Relaxed surfaces of GeCd2S4 (I-4)

Miller indices refer to the conventional cell with roughly a = 5.5 Å, c = 11.0 Å. A slab's termination, or an adsorbate's site, needn't be the most stable one. Unless it was free, the lattice is the bulk crystal's, which may come from another functional.

A (001) slab (16 Cd, 8 Ge and 32 S atoms), relaxed in r2SCAN with the first 18 atoms held:
56
Lattice="7.7728 0 0 0 7.7728 0 0 0 36.581" pbc="T T F"
Ge 0 0 15.515
Cd 3.886 0 15.515
Cd 0 3.886 15.515
Ge 3.886 3.886 15.515
S 6.034 0.179 16.9
S 5.625 3.707 16.9
S 2.148 4.066 16.9
S 1.739 7.594 16.9
Cd 1.943 1.943 18.29
Cd 5.83 5.83 18.29
S 4.066 1.739 19.681
S 7.594 2.148 19.681
S 0.179 5.625 19.681
S 3.707 6.034 19.681
Cd 0 0 21.066
Ge 3.886 0 21.066
Ge 0 3.886 21.066
Cd 3.886 3.886 21.066
Cd 5.83 5.83 8.321
S 3.887 1.636 8.488
S 0 2.25 8.488
S 0.361 5.693 8.656
S 3.525 5.966 8.656
Ge 3.817 0.08 9.977
Cd 0.072 0.254 9.971
Cd 3.815 3.632 9.971
Ge 0.069 3.807 9.977
S 6.027 4.071 11.284
S 5.632 7.588 11.284
S 2.149 0.206 11.445
S 1.737 3.68 11.445
Cd 5.83 1.943 12.71
Cd 1.943 5.83 12.764
S 0.168 1.739 14.126
S 3.718 2.147 14.126
S 4.074 5.626 14.136
S 7.585 6.033 14.136
S 2.147 0.188 22.445
S 1.739 3.699 22.445
S 6.034 4.055 22.455
S 5.625 7.604 22.455
Cd 1.943 5.83 23.817
Cd 5.83 1.943 23.871
S 4.093 5.623 25.136
S 7.566 6.036 25.136
S 0.185 1.746 25.297
S 3.702 2.141 25.297
Ge 3.966 3.956 26.604
Cd 7.519 3.958 26.611
Cd 4.14 7.701 26.611
Ge 7.693 7.704 26.604
S 2.079 4.247 27.925
S 1.807 7.412 27.925
S 6.137 0 28.093
S 5.523 3.886 28.093
Cd 1.943 1.943 28.26
